Relaxed structures: R-3m Ge4As2Te7(0001) on Fm-3m SnF3(111)

9 cells of Ge4As2Te7(0001) on 4 of SnF3(111), with [2-1-10] along [10-1]; the film is strained by −1.2% and −1.2% in the plane and +1.4% along its normal. The learned potential PET-MAD placed the film on the substrate, for up to three pairs of terminations. DFT then relaxed up to 6 Å on each side of the interface, with the rest of the substrate held and the rest of the film rigid, and the same atoms of each slab alone.

The interface (18 As, 96 F, 36 Ge, 32 Sn and 63 Te atoms), relaxed in r2SCAN+rVV10:
245
Lattice="-12.279 0 0 6.1395 -10.634 0 0 0 56" pbc="T T F"
F 0.675 -10.2 7.448
F -2.395 -4.883 7.448
Sn -3.738 -9.293 7.541
Sn -6.807 -3.976 7.541
F -8.034 -6.044 7.942
F -11.104 -0.727 7.942
F -6.249 -9.078 8.143
F -9.319 -3.761 8.143
F -1.989 -10.432 8.297
F -5.059 -5.115 8.297
F -3.271 -7.335 8.5
F -6.341 -2.018 8.5
Sn -3.203 -5.398 9.096
Sn -6.273 -0.081 9.096
F 1.452 -6.179 9.269
F -1.618 -0.862 9.269
Sn -6.048 -10.578 9.416
Sn -9.118 -5.261 9.416
F -4.21 -9.594 9.618
F -7.28 -4.277 9.618
F -0.217 -8.85 9.812
F -3.287 -3.533 9.812
F -1.484 -5.789 10.02
F -4.554 -0.472 10.02
F 3.814 -6.607 10.677
F -4.086 -5.973 10.74
F 0.744 -1.29 10.677
F -7.156 -0.656 10.74
F -6.669 -9.483 10.921
F -9.739 -4.166 10.921
Sn 0.003 -7.042 11.261
Sn -3.067 -1.725 11.261
Sn -6.191 -7.158 11.395
Sn -9.261 -1.841 11.395
F -3.07 -10.481 12.73
F 3.07 -10.481 12.73
F -4.472 -8.052 12.73
F -1.668 -8.052 12.73
F 1.667 -8.052 12.73
F 4.472 -8.052 12.73
F -6.14 -5.164 12.73
F 0 -5.164 12.73
F -7.542 -2.735 12.73
F -4.737 -2.735 12.73
F -1.402 -2.735 12.73
F 1.402 -2.735 12.73
Sn -3.07 -8.862 13.875
Sn 3.07 -8.862 13.875
Sn -6.14 -3.545 13.875
Sn 0 -3.545 13.875
F -4.472 -9.671 15.02
F -1.668 -9.671 15.02
F 1.667 -9.671 15.02
F 4.472 -9.671 15.02
F -3.07 -7.242 15.02
F 3.07 -7.242 15.02
F -7.542 -4.354 15.02
F -4.737 -4.354 15.02
F -1.402 -4.354 15.02
F 1.402 -4.354 15.02
F -6.14 -1.925 15.02
F 0 -1.925 15.02
Sn -3.07 -5.317 16.382
Sn 3.07 -5.317 16.382
Sn -6.14 0 16.382
Sn 0 0 16.382
F -6.14 -8.709 17.743
F 0 -8.709 17.743
F -7.542 -6.28 17.743
F -4.737 -6.28 17.743
F -1.402 -6.28 17.743
F 1.402 -6.28 17.743
F -9.209 -3.392 17.743
F -3.07 -3.392 17.743
F -10.612 -0.963 17.743
F -7.807 -0.963 17.743
F -4.472 -0.963 17.743
F -1.667 -0.963 17.743
Sn -6.139 -7.089 18.888
Sn 0 -7.089 18.888
Sn -9.209 -1.772 18.888
Sn -3.07 -1.772 18.888
F -7.542 -7.899 20.033
F -4.737 -7.899 20.033
F -1.402 -7.899 20.033
F 1.402 -7.899 20.033
F -6.14 -5.47 20.033
F 0 -5.47 20.033
F -10.612 -2.582 20.033
F -7.807 -2.582 20.033
F -4.472 -2.582 20.033
F -1.668 -2.582 20.033
F -9.209 -0.153 20.033
F -3.07 -0.153 20.033
F -3.102 -6.242 21.309
Sn 3.075 -8.989 21.448
Sn -3.033 -8.674 21.36
Sn 0.036 -3.681 21.361
Sn -6.098 -3.381 21.368
F -6.201 -1.065 21.499
F -5.102 -9.936 21.93
F -7.868 -5.407 21.947
F 1.698 -4.976 21.986
F -0.725 -9.132 22.308
F -3.711 -3.694 22.34
F 4.613 -10.557 22.407
F 1.761 -10.242 22.914
F -1.249 -5.008 22.92
Sn -3.178 -5.412 23.093
F -5.231 -5.761 23.173
Sn -6.279 -0.108 23.245
F 2.773 -7.234 23.334
F -8.809 -3.287 23.319
F -8.343 -0.54 23.269
Sn -9.161 -5.311 23.362
F -11.346 -1.595 23.433
Sn -6.077 -10.348 23.553
F -3.139 -7.291 23.716
F -6.47 -8.37 23.785
F -6.078 -1.896 23.995
F -4.402 -10.121 24.625
F -7.621 -5.632 24.673
Sn -9.475 -1.643 24.672
F 1.867 -4.861 24.752
F -3.376 -4.885 24.95
F -0.27 -9.937 24.989
Sn -5.722 -6.702 25.054
F -0.956 -0.205 25.095
Te -7.443 -8.069 27.611
Te -3.339 -8.072 27.589
Te 0.742 -8.042 27.582
Te -5.431 -4.456 27.63
Te -1.284 -4.487 27.567
Te -3.36 -0.963 27.595
Te -9.469 -4.498 27.658
Te -11.536 -1.005 27.667
Te -7.431 -0.997 27.654
As -5.467 -7.01 29.125
As -1.378 -6.982 29.114
As -3.39 -3.427 29.128
As 0.654 -3.434 29.137
As -3.417 -10.579 29.187
As 4.705 -10.565 29.192
As 0.687 -10.529 29.151
As 2.623 -6.96 29.178
As -7.539 -3.447 29.22
Te -5.39 -9.236 31.032
Te -1.294 -9.225 31.027
Te 2.792 -9.243 31.028
Te -3.329 -5.683 31.032
Te 0.756 -5.713 31.026
Te -1.31 -2.15 31.019
Te -9.486 -2.145 31.049
Te -5.373 -2.139 31.04
Te -7.432 -5.699 31.057
Ge -7.512 -8.146 32.742
Ge -3.419 -8.146 32.742
Ge 0.674 -8.146 32.742
Ge -9.558 -4.601 32.742
Ge -5.465 -4.601 32.742
Ge -1.372 -4.601 32.742
Ge -11.605 -1.056 32.742
Ge -7.512 -1.056 32.742
Ge -3.419 -1.056 32.742
Te -3.349 -10.394 34.558
Te 0.744 -10.394 34.558
Te 4.837 -10.394 34.558
Te -5.396 -6.849 34.558
Te -1.303 -6.849 34.558
Te 2.79 -6.849 34.558
Te -7.442 -3.305 34.558
Te -3.349 -3.305 34.558
Te 0.744 -3.305 34.558
Ge -5.469 -9.327 36.297
Ge -1.376 -9.327 36.297
Ge 2.717 -9.327 36.297
Ge -7.516 -5.783 36.297
Ge -3.422 -5.783 36.297
Ge 0.67 -5.783 36.297
Ge -9.562 -2.238 36.297
Ge -5.469 -2.238 36.297
Ge -1.376 -2.238 36.297
Te -7.447 -8.037 38.075
Te -3.354 -8.037 38.075
Te 0.739 -8.037 38.075
Te -9.493 -4.493 38.075
Te -5.4 -4.493 38.075
Te -1.307 -4.493 38.075
Te -11.54 -0.948 38.075
Te -7.447 -0.948 38.075
Te -3.354 -0.948 38.075
Ge -3.425 -10.51 39.864
Ge 0.668 -10.51 39.864
Ge 4.761 -10.51 39.864
Ge -5.472 -6.965 39.864
Ge -1.379 -6.965 39.864
Ge 2.714 -6.965 39.864
Ge -7.518 -3.42 39.864
Ge -3.425 -3.42 39.864
Ge 0.668 -3.42 39.864
Te -5.399 -9.216 41.594
Te -1.306 -9.216 41.594
Te 2.787 -9.216 41.594
Te -7.445 -5.672 41.594
Te -3.352 -5.672 41.594
Te 0.741 -5.672 41.594
Te -9.492 -2.127 41.594
Te -5.399 -2.127 41.594
Te -1.306 -2.127 41.594
Ge -7.523 -8.147 43.414
Ge -3.43 -8.147 43.414
Ge 0.663 -8.147 43.414
Ge -9.569 -4.602 43.414
Ge -5.476 -4.602 43.414
Ge -1.383 -4.602 43.414
Ge -11.616 -1.058 43.414
Ge -7.523 -1.058 43.414
Ge -3.43 -1.058 43.414
Te -3.366 -10.413 45.098
Te 0.727 -10.413 45.098
Te 4.82 -10.413 45.098
Te -5.413 -6.869 45.098
Te -1.32 -6.869 45.098
Te 2.773 -6.869 45.098
Te -7.459 -3.324 45.098
Te -3.366 -3.324 45.098
Te 0.727 -3.324 45.098
As -5.496 -9.329 46.957
As -1.403 -9.329 46.957
As 2.69 -9.329 46.957
As -7.543 -5.785 46.957
As -3.45 -5.785 46.957
As 0.643 -5.785 46.957
As -9.589 -2.24 46.957
As -5.496 -2.24 46.957
As -1.403 -2.24 46.957
Te -7.457 -8.048 48.519
Te -3.364 -8.048 48.519
Te 0.729 -8.048 48.519
Te -9.503 -4.504 48.519
Te -5.41 -4.504 48.519
Te -1.317 -4.504 48.519
Te -11.55 -0.959 48.519
Te -7.457 -0.959 48.519
Te -3.364 -0.959 48.519

The strained slab of R-3m Ge4As2Te7(0001) alone (18 As, 36 Ge and 63 Te atoms), relaxed in r2SCAN+rVV10:
117
Lattice="-12.279 0 0 6.1395 -10.634 0 0 0 34.56" pbc="T T F"
Te -7.439 -8.055 6.834
Te -3.345 -8.055 6.834
Te 0.747 -8.055 6.832
Te -9.485 -4.51 6.834
Te -5.392 -4.511 6.833
Te -1.299 -4.51 6.833
Te -11.531 -0.966 6.833
Te -7.439 -0.965 6.833
Te -3.345 -0.965 6.834
As -3.429 -10.536 8.372
As 0.664 -10.535 8.371
As 4.758 -10.535 8.372
As -5.475 -6.991 8.371
As -1.382 -6.991 8.371
As 2.71 -6.991 8.371
As -7.521 -3.446 8.372
As -3.429 -3.446 8.372
As 0.664 -3.446 8.371
Te -5.392 -9.242 10.241
Te -1.3 -9.241 10.241
Te 2.794 -9.241 10.241
Te -7.439 -5.697 10.241
Te -3.346 -5.697 10.241
Te 0.747 -5.697 10.241
Te -9.486 -2.152 10.241
Te -5.392 -2.152 10.241
Te -1.299 -2.152 10.241
Ge -7.515 -8.153 11.946
Ge -3.422 -8.153 11.946
Ge 0.671 -8.153 11.946
Ge -9.561 -4.608 11.946
Ge -5.468 -4.608 11.946
Ge -1.375 -4.608 11.946
Ge -11.608 -1.063 11.946
Ge -7.515 -1.063 11.946
Ge -3.422 -1.063 11.946
Te -3.352 -10.401 13.762
Te 0.741 -10.401 13.762
Te 4.834 -10.401 13.762
Te -5.399 -6.857 13.762
Te -1.306 -6.857 13.762
Te 2.787 -6.857 13.762
Te -7.445 -3.312 13.762
Te -3.352 -3.312 13.762
Te 0.741 -3.312 13.762
Ge -5.472 -9.334 15.501
Ge -1.379 -9.334 15.501
Ge 2.714 -9.334 15.501
Ge -7.519 -5.79 15.501
Ge -3.426 -5.79 15.501
Ge 0.667 -5.79 15.501
Ge -9.565 -2.245 15.501
Ge -5.472 -2.245 15.501
Ge -1.379 -2.245 15.501
Te -7.45 -8.045 17.28
Te -3.357 -8.045 17.28
Te 0.736 -8.045 17.28
Te -9.496 -4.5 17.28
Te -5.403 -4.5 17.28
Te -1.31 -4.5 17.28
Te -11.543 -0.955 17.28
Te -7.45 -0.955 17.28
Te -3.357 -0.955 17.28
Ge -3.428 -10.517 19.068
Ge 0.665 -10.517 19.068
Ge 4.758 -10.517 19.068
Ge -5.475 -6.972 19.068
Ge -1.382 -6.972 19.068
Ge 2.711 -6.972 19.068
Ge -7.521 -3.428 19.068
Ge -3.428 -3.428 19.068
Ge 0.665 -3.428 19.068
Te -5.402 -9.224 20.798
Te -1.309 -9.224 20.798
Te 2.784 -9.224 20.798
Te -7.448 -5.679 20.798
Te -3.355 -5.679 20.798
Te 0.738 -5.679 20.798
Te -9.495 -2.134 20.798
Te -5.402 -2.134 20.798
Te -1.309 -2.134 20.798
Ge -7.526 -8.154 22.618
Ge -3.433 -8.154 22.618
Ge 0.66 -8.154 22.618
Ge -9.572 -4.609 22.618
Ge -5.479 -4.609 22.618
Ge -1.386 -4.609 22.618
Ge -11.619 -1.065 22.618
Ge -7.526 -1.065 22.618
Ge -3.433 -1.065 22.618
Te -3.37 -10.421 24.302
Te 0.723 -10.421 24.302
Te 4.817 -10.421 24.302
Te -5.416 -6.876 24.302
Te -1.323 -6.876 24.302
Te 2.77 -6.876 24.302
Te -7.463 -3.331 24.302
Te -3.37 -3.331 24.302
Te 0.723 -3.331 24.302
As -5.5 -9.337 26.161
As -1.407 -9.337 26.161
As 2.686 -9.337 26.161
As -7.546 -5.792 26.161
As -3.453 -5.792 26.161
As 0.64 -5.792 26.161
As -9.593 -2.247 26.161
As -5.5 -2.247 26.161
As -1.407 -2.247 26.161
Te -7.46 -8.055 27.723
Te -3.367 -8.055 27.723
Te 0.726 -8.055 27.723
Te -9.506 -4.511 27.723
Te -5.413 -4.511 27.723
Te -1.32 -4.511 27.723
Te -11.553 -0.966 27.723
Te -7.46 -0.966 27.723
Te -3.367 -0.966 27.723
